Relaxed point defects in Lu3Al5O12 (Ia-3d)

Each is one defect in a periodic cell, named by the atoms that it adds and removes. Nearby atoms may have rearranged, and its site needn't be the most stable one. Unless it was free, the lattice is the bulk crystal's, which may come from another functional.

One interstitial K atom (Al20KLu12O48, charge +1), loosely relaxed in r2SCAN:
81
Lattice="5.9488 5.9488 -5.9488 5.9488 5.9488 5.9488 5.9488 -5.9488 -5.9488" pbc="T T T"
K 10.86 1.221 -9.269
O 13.062 2.357 -8.671
O 8.893 1.375 -8.108
Al 11.952 3.045 -7.447
O 8.215 3.508 -7.154
O 7.662 -0.351 -6.517
O 11.318 1.79 -6.397
O 12.53 4.21 -6.297
O 6.44 -4.167 -6.076
Al 8.946 -1.399 -5.998
Lu 8.875 1.539 -5.978
Al 8.973 4.506 -5.962
Lu 14.837 4.468 -6.008
Al 11.894 5.966 -5.923
O 6.592 1.866 -5.582
O 10.147 -0.313 -5.35
O 7.767 5.635 -5.384
O 13.625 6.372 -5.358
O 8.366 -2.562 -4.809
O 14.197 2.58 -4.771
O 9.604 3.353 -4.786
Al 6.041 3.256 -4.575
Lu 6.146 -2.574 -4.499
Lu 11.862 2.976 -4.474
O 6.322 -0.467 -4.176
O 12.262 0.648 -4.22
O 11.54 5.351 -4.181
O 5.735 5.202 -4.141
O 14.991 4.735 -3.678
O 8.628 1.196 -3.597
O 9.277 7.137 -3.645
O 13.017 8.366 -3.423
O 4.81 2.774 -3.32
O 7.311 3.482 -3.325
Lu 10.416 -0.025 -3.032
Al 7.472 0.077 -2.967
Al 9.013 2.938 -2.99
Al 14.647 2.937 -3.025
Lu 7.517 5.798 -2.968
Al 10.42 5.963 -2.992
Lu 13.387 6.01 -2.959
Lu 4.46 -0.006 -2.939
Al 4.595 4.561 -2.859
O 4.804 -2.232 -2.632
O 10.702 2.291 -2.602
O 12.994 3.51 -2.561
O 8.524 -1.193 -2.374
O 9.343 4.73 -2.362
O 2.647 1.242 -2.348
O 6.311 0.654 -1.785
O 11.508 6.6 -1.771
O 5.682 5.215 -1.685
Lu 11.868 8.812 -1.583
Lu 6.237 2.849 -1.423
Al 11.815 2.915 -1.408
O 3.597 3.553 -1.373
O 9.419 8.514 -1.274
O 8.41 2.616 -1.177
O 4.207 -0.312 -0.637
O 7.747 6.274 -0.648
O 10.136 0.363 -0.464
O 11.25 4.239 -0.366
Al 11.886 11.732 -0.053
Lu 2.97 1.503 -0.001
Lu 8.954 4.491 0.033
Al 5.974 5.958 -0.016
Al 11.887 6.073 -0.004
Al 8.901 7.434 -0.024
O 11.134 9.964 -0.021
Al 8.937 1.506 0.071
O 5.259 1.82 0.316
O 6.63 4.163 0.368
O 10.132 6.381 0.668
O 9.488 2.682 1.257
Al 5.871 3.026 1.442
O 8.566 4.823 2.349
O 4.699 3.622 2.594
Al 7.432 6.011 2.945
Al 2.968 2.956 2.953
Al 8.749 3.079 3.004
O 6.293 5.456 4.123

One interstitial K atom (Al20KLu12O48, charge -1), loosely relaxed in r2SCAN:
81
Lattice="5.9488 5.9488 -5.9488 5.9488 5.9488 5.9488 5.9488 -5.9488 -5.9488" pbc="T T T"
K 13.273 1.524 -10.325
O 11.406 0.302 -10.158
Al 10.359 -0.074 -8.883
O 13.141 2.695 -8.431
O 9.28 1.181 -8.298
Al 11.862 3.052 -7.385
O 8.292 3.29 -7.159
O 7.747 -0.361 -6.577
O 11.284 1.797 -6.306
O 12.518 4.203 -6.234
Al 8.994 -1.448 -5.987
Lu 8.927 1.486 -5.952
Al 8.952 4.433 -6
Al 11.893 0.014 -5.914
Lu 14.861 4.462 -5.939
Al 11.939 5.941 -5.936
O 6.609 1.776 -5.602
O 7.713 5.511 -5.526
O 10.147 -0.303 -5.327
O 13.677 6.311 -5.303
O 14.231 2.608 -4.756
O 9.552 3.33 -4.773
O 8.58 -2.542 -4.747
Lu 5.59 -2.574 -4.47
Al 5.937 2.955 -4.493
Lu 11.91 2.969 -4.459
O 6.346 -0.546 -4.205
O 12.27 0.65 -4.175
O 11.546 5.337 -4.156
O 8.574 1.195 -3.634
O 15.165 4.718 -3.593
O 4.743 2.369 -3.368
O 7.174 3.512 -3.371
O 9.371 7.169 -3.395
O 13.095 8.271 -3.337
Lu 4.45 0.018 -3.033
Al 7.467 0.011 -2.967
Lu 10.422 0.016 -2.985
Al 8.957 2.912 -2.989
Al 14.862 2.977 -3.011
Lu 13.39 5.951 -2.984
Al 14.821 8.915 -2.957
Al 9 -2.891 -2.911
Al 10.446 5.929 -2.928
O 10.693 2.334 -2.673
Lu 7.452 5.563 -2.688
O 13.083 3.587 -2.623
O 4.661 -2.326 -2.528
O 2.599 1.213 -2.37
O 8.63 -1.13 -2.335
O 9.372 4.661 -2.35
O 6.344 0.595 -1.769
O 11.591 6.589 -1.774
O 5.522 5.298 -1.703
Lu 6.008 2.952 -1.481
Al 11.85 2.994 -1.531
Lu 11.911 8.915 -1.492
O 3.619 3.376 -1.266
O 8.344 2.551 -1.216
O 9.579 8.615 -1.166
O 10.081 0.308 -0.651
O 4.238 -0.404 -0.633
O 7.706 6.343 -0.607
O 12.294 1.745 -0.464
O 11.269 4.262 -0.46
Lu 3.244 1.487 -0.232
Al 11.83 11.819 -0.066
Al 8.935 1.456 0
Lu 8.895 4.469 0.03
Al 11.91 6.009 -0.035
Al 8.923 7.468 -0.023
O 11.254 10.056 0.304
O 5.365 1.764 0.378
O 6.546 4.187 0.411
O 10.141 6.382 0.578
O 9.499 2.582 1.222
Al 5.951 2.981 1.512
O 8.496 4.737 2.385
O 4.805 3.628 2.66
Al 7.412 5.953 2.985
O 6.271 5.302 4.137

One interstitial K atom (Al20KLu12O48, charge -3), loosely relaxed in r2SCAN:
81
Lattice="5.9488 5.9488 -5.9488 5.9488 5.9488 5.9488 5.9488 -5.9488 -5.9488" pbc="T T T"
O 11.21 0.588 -10.34
Al 10.391 0.002 -8.966
O 13.076 2.708 -8.535
O 9.251 1.17 -8.307
Al 11.848 3.036 -7.408
O 8.264 3.231 -7.181
O 7.74 -0.369 -6.553
O 6.429 -4.173 -6.415
O 11.255 1.791 -6.311
O 12.537 4.176 -6.259
Al 8.953 4.384 -6.051
Al 8.949 -1.495 -5.968
Lu 8.907 1.468 -5.967
Al 5.966 0.025 -5.948
Al 11.841 -0.004 -5.888
Lu 14.869 4.477 -5.941
Al 11.924 5.926 -5.946
O 7.691 5.485 -5.834
O 6.598 1.785 -5.598
O 10.098 -0.331 -5.322
O 13.68 6.296 -5.304
O 8.519 -2.637 -4.769
O 14.21 2.658 -4.751
O 9.532 3.31 -4.786
Lu 5.651 -2.737 -4.461
Al 5.965 3.001 -4.506
Lu 11.898 2.973 -4.473
K 7.489 7.157 -4.334
O 6.364 -0.583 -4.204
O 12.209 0.662 -4.188
O 11.56 5.325 -4.166
O 8.561 1.188 -3.648
O 15.2 4.749 -3.628
O 4.73 2.412 -3.452
O 7.19 3.542 -3.384
O 13.059 8.26 -3.336
O 9.425 7.183 -3.162
Lu 4.457 0.022 -2.996
Al 7.461 -0.01 -2.982
Lu 10.387 -0.007 -3.018
Al 8.957 2.9 -2.979
Al 14.878 3.009 -3.04
Lu 13.399 5.94 -2.983
Al 14.804 8.907 -2.978
Al 8.957 -2.919 -2.918
Al 10.496 5.909 -2.906
O 10.714 2.308 -2.68
O 13.079 3.626 -2.642
O 4.63 -2.375 -2.53
O 2.527 1.239 -2.495
O 8.613 -1.16 -2.365
O 9.488 4.603 -2.365
Lu 7.515 5.467 -2.358
O 6.401 0.565 -1.75
O 5.485 5.365 -1.734
O 11.641 6.562 -1.749
Lu 5.915 2.85 -1.492
Al 11.863 3.002 -1.538
Lu 11.891 8.907 -1.495
O 3.583 3.435 -1.31
O 8.357 2.5 -1.242
O 9.554 8.654 -1.12
O 10.061 0.318 -0.742
O 4.269 -0.491 -0.63
Lu 3.221 1.456 -0.419
O 11.298 4.232 -0.435
O 7.679 6.402 -0.449
Al 11.815 -0.016 -0.15
Al 8.935 1.446 -0.011
Al 8.943 7.495 0.035
Lu 8.954 4.447 0.083
O 11.276 10.119 0.307
O 5.337 1.715 0.424
O 6.444 4.184 0.437
O 10.158 6.388 0.565
O 9.433 2.566 1.223
Al 5.903 2.954 1.515
O 8.459 4.722 2.399
O 4.759 3.603 2.662
Al 7.37 5.944 2.939
O 6.202 5.297 4.062

One interstitial K atom (Al20KLu12O48, charge -2, atomic moments summing to 0.7 μB), loosely relaxed in r2SCAN:
81
Lattice="5.9488 5.9488 -5.9488 5.9488 5.9488 5.9488 5.9488 -5.9488 -5.9488" pbc="T T T"
O 11.434 0.302 -10.154
Al 10.361 -0.064 -8.896
O 13.106 2.701 -8.486
O 9.276 1.179 -8.305
Al 11.863 3.049 -7.388
O 8.291 3.268 -7.168
O 7.744 -0.348 -6.575
O 11.277 1.801 -6.301
O 12.531 4.196 -6.238
Al 8.978 -1.443 -5.977
Al 8.961 4.413 -6.017
Al 11.876 0.007 -5.893
Lu 8.917 1.487 -5.949
Lu 14.864 4.471 -5.94
Al 11.94 5.943 -5.937
O 6.607 1.78 -5.603
O 7.708 5.488 -5.632
O 10.129 -0.297 -5.307
O 13.677 6.308 -5.295
O 14.217 2.625 -4.758
O 9.554 3.323 -4.775
O 8.551 -2.528 -4.738
Lu 5.63 -2.607 -4.456
Al 5.947 2.974 -4.504
Lu 11.903 2.976 -4.456
K 7.437 7.381 -4.406
O 6.361 -0.541 -4.2
O 12.249 0.66 -4.172
O 11.548 5.331 -4.152
O 8.58 1.199 -3.634
O 15.161 4.735 -3.614
O 4.73 2.401 -3.412
O 7.18 3.518 -3.389
O 9.401 7.193 -3.307
O 13.095 8.27 -3.333
Lu 4.463 0.044 -3.007
Al 7.478 0.011 -2.969
Lu 10.416 0.017 -2.98
Al 8.949 2.919 -2.98
Al 14.864 2.993 -3.028
Lu 13.385 5.956 -2.981
Al 14.829 8.916 -2.966
Al 8.99 -2.893 -2.912
Al 10.454 5.925 -2.916
O 10.695 2.335 -2.671
O 13.078 3.598 -2.625
Lu 7.431 5.542 -2.584
O 4.657 -2.337 -2.521
O 2.566 1.226 -2.427
O 9.389 4.655 -2.352
O 8.632 -1.133 -2.331
O 6.384 0.583 -1.755
O 11.603 6.585 -1.763
O 5.479 5.325 -1.676
Lu 5.981 2.939 -1.479
Al 11.85 2.997 -1.525
Lu 11.906 8.909 -1.496
O 3.593 3.43 -1.29
O 8.36 2.527 -1.22
O 9.557 8.631 -1.151
O 4.263 -0.448 -0.632
O 10.087 0.304 -0.647
O 7.692 6.363 -0.56
O 12.285 1.751 -0.45
O 11.281 4.26 -0.453
Lu 3.293 1.489 -0.355
Al 8.937 1.448 0.002
Lu 8.89 4.455 0.031
Al 11.906 6.002 -0.021
Al 8.925 7.475 -0.005
O 11.254 10.062 0.287
O 5.373 1.75 0.415
O 6.519 4.198 0.446
O 10.143 6.385 0.571
O 9.506 2.561 1.227
Al 5.941 2.977 1.525
O 8.491 4.731 2.388
O 4.795 3.632 2.669
Al 7.4 5.944 2.966
O 6.254 5.302 4.116
Al 5.891 5.874 5.875

One interstitial K atom (Al20KLu12O48, atomic moments summing to 0.8 μB), loosely relaxed in r2SCAN:
81
Lattice="5.9488 5.9488 -5.9488 5.9488 5.9488 5.9488 5.9488 -5.9488 -5.9488" pbc="T T T"
O 11.42 0.312 -10.148
Al 10.368 -0.082 -8.877
O 13.143 2.644 -8.412
O 9.288 1.174 -8.293
Al 11.86 3.039 -7.378
O 8.287 3.288 -7.16
O 7.751 -0.356 -6.587
O 11.298 1.776 -6.302
O 12.508 4.203 -6.24
Al 8.993 -1.45 -5.996
Al 8.953 4.423 -5.998
Lu 8.935 1.488 -5.949
Lu 14.861 4.463 -5.945
Al 11.922 5.931 -5.93
O 6.615 1.786 -5.589
O 7.716 5.496 -5.482
O 10.155 -0.313 -5.339
O 13.666 6.318 -5.319
O 14.234 2.597 -4.768
O 9.551 3.33 -4.764
O 8.548 -2.512 -4.742
Al 5.943 2.968 -4.482
Lu 11.906 2.967 -4.461
K 7.334 -4.4 -4.414
Lu 5.589 -2.552 -4.45
O 6.356 -0.531 -4.201
O 12.276 0.634 -4.173
O 11.54 5.334 -4.154
O 8.571 1.211 -3.609
O 15.173 4.716 -3.592
O 9.361 7.158 -3.42
O 4.76 2.361 -3.343
O 7.159 3.551 -3.321
O 13.093 8.267 -3.346
Lu 4.448 -0.013 -3.072
Al 7.462 0.023 -2.957
Lu 10.419 0.016 -2.982
Al 8.959 2.933 -2.982
Al 14.864 2.974 -3.022
Lu 13.383 5.947 -2.983
Al 8.997 -2.886 -2.917
Al 10.446 5.927 -2.923
Al 14.822 8.901 -2.947
O 10.689 2.352 -2.66
Lu 7.448 5.641 -2.747
O 13.095 3.579 -2.632
O 4.661 -2.321 -2.513
O 2.627 1.199 -2.379
O 8.615 -1.132 -2.327
O 9.325 4.692 -2.335
O 6.311 0.614 -1.773
O 11.585 6.594 -1.766
O 5.573 5.27 -1.723
Lu 5.982 2.904 -1.482
Al 11.863 3.003 -1.531
Lu 11.906 8.914 -1.493
O 3.633 3.349 -1.26
O 8.315 2.615 -1.194
O 9.576 8.61 -1.183
O 4.216 -0.385 -0.635
O 10.084 0.331 -0.645
O 7.728 6.285 -0.622
O 12.345 1.728 -0.509
O 11.266 4.262 -0.458
Lu 3.202 1.476 -0.242
Al 11.827 11.816 -0.061
Al 8.92 1.473 -0.007
Al 5.951 5.95 0.035
Al 11.926 6.015 -0.036
Al 8.915 7.463 -0.045
Lu 8.957 4.474 0.111
O 11.245 10.061 0.315
O 5.337 1.767 0.355
O 6.569 4.156 0.355
O 10.137 6.385 0.578
O 9.502 2.577 1.229
Al 5.952 2.98 1.498
O 8.495 4.736 2.382
O 4.801 3.631 2.642
Al 7.41 5.951 2.998
O 6.273 5.295 4.15
